Relaxed structures: P-3m1 ZrS2(0001) on Fm-3m CaTe(100)

9 cells of ZrS2(0001) on 5 of CaTe(100), with [1-100] along [001]; the film is strained by −0.2% and −3.9% in the plane and +2.6% along its normal. The learned potential PET-MAD placed the film on the substrate, for up to three pairs of terminations. DFT then relaxed up to 6 Å on each side of the interface, with the rest of the substrate held and the rest of the film rigid, and the same atoms of each slab alone.

The interface (30 Ca, 72 S, 30 Te and 36 Zr atoms), relaxed in r2SCAN+rVV10:
168
Lattice="4.497 4.497 0 -13.491 8.994 0 0 0 53.76" pbc="T T F"
Te -4.494 4.496 6.974
Te 0.003 4.496 6.974
Te -13.488 8.993 6.974
Te -8.991 8.993 6.974
Te -4.494 8.993 6.974
Ca -2.244 2.248 7.139
Ca -6.741 6.745 7.139
Ca -2.244 6.745 7.139
Ca -11.238 11.242 7.139
Ca -6.741 11.242 7.139
Te -2.246 2.25 10.232
Te 2.251 2.25 10.232
Ca -4.49 4.5 10.18
Ca 0.007 4.5 10.18
Te -6.743 6.747 10.232
Te -2.246 6.747 10.232
Ca -13.484 8.997 10.18
Ca -8.987 8.997 10.18
Ca -4.49 8.997 10.18
Te -6.743 11.244 10.232
Te 0 0 13.385
Ca -2.248 2.249 13.385
Ca 2.248 2.248 13.385
Te -4.497 4.497 13.385
Te 0 4.497 13.385
Ca -6.745 6.746 13.385
Ca -2.248 6.746 13.385
Te -8.994 8.994 13.385
Te -4.497 8.994 13.385
Ca -6.745 11.243 13.385
Ca 0 0 16.565
Te -2.248 2.249 16.565
Te 2.248 2.248 16.565
Ca -4.497 4.497 16.565
Ca 0 4.497 16.565
Te -6.745 6.746 16.565
Te -2.248 6.746 16.565
Ca -8.994 8.994 16.565
Ca -4.497 8.994 16.565
Te -6.745 11.243 16.565
Te 0.01 0.01 19.732
Ca -2.239 2.259 19.737
Ca 2.259 2.258 19.733
Te -4.487 4.508 19.736
Te 0.012 4.505 19.736
Ca -6.734 6.755 19.732
Ca -2.236 6.754 19.737
Te -8.984 9.003 19.736
Te -4.485 9.003 19.731
Ca -6.736 11.251 19.738
Te -2.223 2.26 22.875
Te 2.259 2.26 22.885
Ca -4.443 4.504 22.925
Ca 0.009 4.548 22.924
Te -6.731 6.752 22.886
Te -2.232 6.768 22.875
Ca -13.45 8.998 22.901
Ca -8.961 9.025 22.93
Ca -4.488 9.029 22.898
Te -6.722 11.262 22.868
S -3.489 4.554 26.033
S 0.033 5.529 26.034
S -8.471 9.542 26.022
S -0.961 2.034 26.105
S 2.518 3.054 26.128
S -5.966 7.041 26.129
S -2.489 8.058 26.103
S -11.992 8.561 26.059
S -4.955 10.518 26.062
Zr -1.468 4.046 27.544
Zr -0.476 7.55 27.542
Zr -9.969 8.044 27.524
Zr 1.038 1.573 27.613
Zr 2.049 5.054 27.591
Zr -7.447 5.561 27.614
Zr -3.965 6.57 27.59
Zr -6.452 9.046 27.566
Zr -8.967 11.56 27.564
S -2.958 2.591 29.023
S -5.423 5.052 29.049
S -1.932 6.062 29.022
S -7.968 7.594 29.03
S -10.419 10.045 29.029
S -6.937 11.077 29.016
S 0.531 3.596 29.05
S 4.06 4.566 29.064
S -4.452 8.58 29.064
S -0.925 2.103 31.998
S 2.573 3.103 31.998
S -3.423 4.602 31.998
S 0.074 5.601 31.998
S -5.922 7.1 31.998
S -2.424 8.099 31.998
S -11.918 8.599 31.998
S -8.42 9.598 31.998
S -4.922 10.598 31.998
Zr 1.086 1.617 33.476
Zr -1.413 4.116 33.476
Zr 2.085 5.115 33.476
Zr -7.409 5.615 33.476
Zr -3.911 6.614 33.476
Zr -0.413 7.613 33.476
Zr -9.907 8.113 33.476
Zr -6.409 9.112 33.476
Zr -8.908 11.611 33.476
S -2.903 2.628 34.954
S 0.595 3.628 34.954
S 4.092 4.627 34.954
S -5.401 5.127 34.954
S -1.904 6.126 34.954
S -7.9 7.625 34.954
S -4.402 8.624 34.954
S -10.398 10.123 34.954
S -6.9 11.123 34.954
S -0.925 2.103 38.005
S 2.573 3.103 38.005
S -3.423 4.602 38.005
S 0.074 5.601 38.005
S -5.922 7.1 38.005
S -2.424 8.099 38.005
S -11.918 8.599 38.005
S -8.42 9.598 38.005
S -4.922 10.598 38.005
Zr 1.086 1.617 39.483
Zr -1.413 4.116 39.483
Zr 2.085 5.115 39.483
Zr -7.409 5.615 39.483
Zr -3.911 6.614 39.483
Zr -0.413 7.613 39.483
Zr -9.907 8.113 39.483
Zr -6.409 9.112 39.483
Zr -8.908 11.611 39.483
S -2.903 2.628 40.96
S 0.595 3.628 40.96
S 4.092 4.627 40.96
S -5.401 5.127 40.96
S -1.904 6.126 40.96
S -7.9 7.625 40.96
S -4.402 8.624 40.96
S -10.398 10.123 40.96
S -6.9 11.123 40.96
S -0.889 2.145 43.906
S 2.608 3.144 43.906
S -3.388 4.643 43.906
S 0.11 5.643 43.906
S -5.886 7.142 43.906
S -2.388 8.141 43.906
S -11.882 8.641 43.906
S -8.384 9.64 43.906
S -4.887 10.639 43.906
Zr 1.12 1.653 45.377
Zr -1.379 4.151 45.377
Zr 2.119 5.15 45.377
Zr -7.375 5.65 45.377
Zr -3.877 6.649 45.377
Zr -0.379 7.649 45.377
Zr -9.873 8.148 45.377
Zr -6.375 9.148 45.377
Zr -8.874 11.646 45.377
S -2.863 2.672 46.853
S 0.635 3.672 46.853
S 4.133 4.671 46.853
S -5.361 5.171 46.853
S -1.863 6.17 46.853
S -7.859 7.669 46.853
S -4.362 8.668 46.853
S -10.358 10.168 46.853
S -6.86 11.167 46.853

The strained slab of P-3m1 ZrS2(0001) alone (72 S and 36 Zr atoms), relaxed in r2SCAN+rVV10:
108
Lattice="4.497 4.497 0 -13.491 8.994 0 0 0 34.56" pbc="T T F"
S -0.961 2.07 6.918
S 2.54 3.069 6.917
S -3.456 4.568 6.918
S 0.04 5.566 6.919
S -5.954 7.068 6.918
S -2.457 8.067 6.918
S -11.95 8.564 6.918
S -8.453 9.565 6.918
S -4.954 10.566 6.919
Zr 1.055 1.581 8.39
Zr -1.441 4.08 8.397
Zr 2.056 5.078 8.396
Zr -7.438 5.579 8.396
Zr -3.941 6.577 8.396
Zr -0.442 7.576 8.393
Zr -9.937 8.077 8.398
Zr -6.439 9.075 8.393
Zr -8.938 11.573 8.395
S -2.932 2.596 9.867
S 0.568 3.594 9.865
S 4.065 4.597 9.865
S -5.428 5.097 9.865
S -1.93 6.095 9.866
S -7.927 7.595 9.866
S -4.43 8.594 9.866
S -10.428 10.094 9.865
S -6.928 11.092 9.866
S -0.916 2.118 12.788
S 2.582 3.118 12.788
S -3.414 4.617 12.788
S 0.084 5.616 12.788
S -5.912 7.115 12.788
S -2.415 8.114 12.788
S -11.908 8.614 12.788
S -8.411 9.613 12.788
S -4.913 10.613 12.788
Zr 1.095 1.632 14.266
Zr -1.403 4.131 14.266
Zr 2.094 5.13 14.266
Zr -7.399 5.63 14.266
Zr -3.902 6.629 14.266
Zr -0.404 7.628 14.266
Zr -9.898 8.128 14.266
Zr -6.4 9.127 14.266
Zr -8.899 11.626 14.266
S -2.894 2.643 15.744
S 0.604 3.643 15.744
S 4.101 4.642 15.744
S -5.392 5.141 15.744
S -1.894 6.141 15.744
S -7.89 7.64 15.744
S -4.393 8.639 15.744
S -10.389 10.138 15.744
S -6.891 11.138 15.744
S -0.916 2.118 18.795
S 2.582 3.118 18.795
S -3.414 4.617 18.795
S 0.084 5.616 18.795
S -5.912 7.115 18.795
S -2.415 8.114 18.795
S -11.908 8.614 18.795
S -8.411 9.613 18.795
S -4.913 10.613 18.795
Zr 1.095 1.632 20.273
Zr -1.403 4.131 20.273
Zr 2.094 5.13 20.273
Zr -7.399 5.63 20.273
Zr -3.902 6.629 20.273
Zr -0.404 7.628 20.273
Zr -9.898 8.128 20.273
Zr -6.4 9.127 20.273
Zr -8.899 11.626 20.273
S -2.894 2.643 21.75
S 0.604 3.643 21.75
S 4.101 4.642 21.75
S -5.392 5.141 21.75
S -1.894 6.141 21.75
S -7.89 7.64 21.75
S -4.393 8.639 21.75
S -10.389 10.138 21.75
S -6.891 11.138 21.75
S -0.88 2.16 24.696
S 2.618 3.159 24.696
S -3.378 4.658 24.696
S 0.119 5.657 24.696
S -5.877 7.156 24.696
S -2.379 8.156 24.696
S -11.873 8.655 24.696
S -8.375 9.655 24.696
S -4.877 10.654 24.696
Zr 1.129 1.667 26.167
Zr -1.369 4.166 26.167
Zr 2.128 5.165 26.167
Zr -7.365 5.665 26.167
Zr -3.868 6.664 26.167
Zr -0.37 7.663 26.167
Zr -9.864 8.163 26.167
Zr -6.366 9.162 26.167
Zr -8.864 11.661 26.167
S -2.853 2.687 27.643
S 0.644 3.687 27.643
S 4.142 4.686 27.643
S -5.352 5.186 27.643
S -1.854 6.185 27.643
S -7.85 7.684 27.643
S -4.352 8.683 27.643
S -10.348 10.182 27.643
S -6.851 11.182 27.643
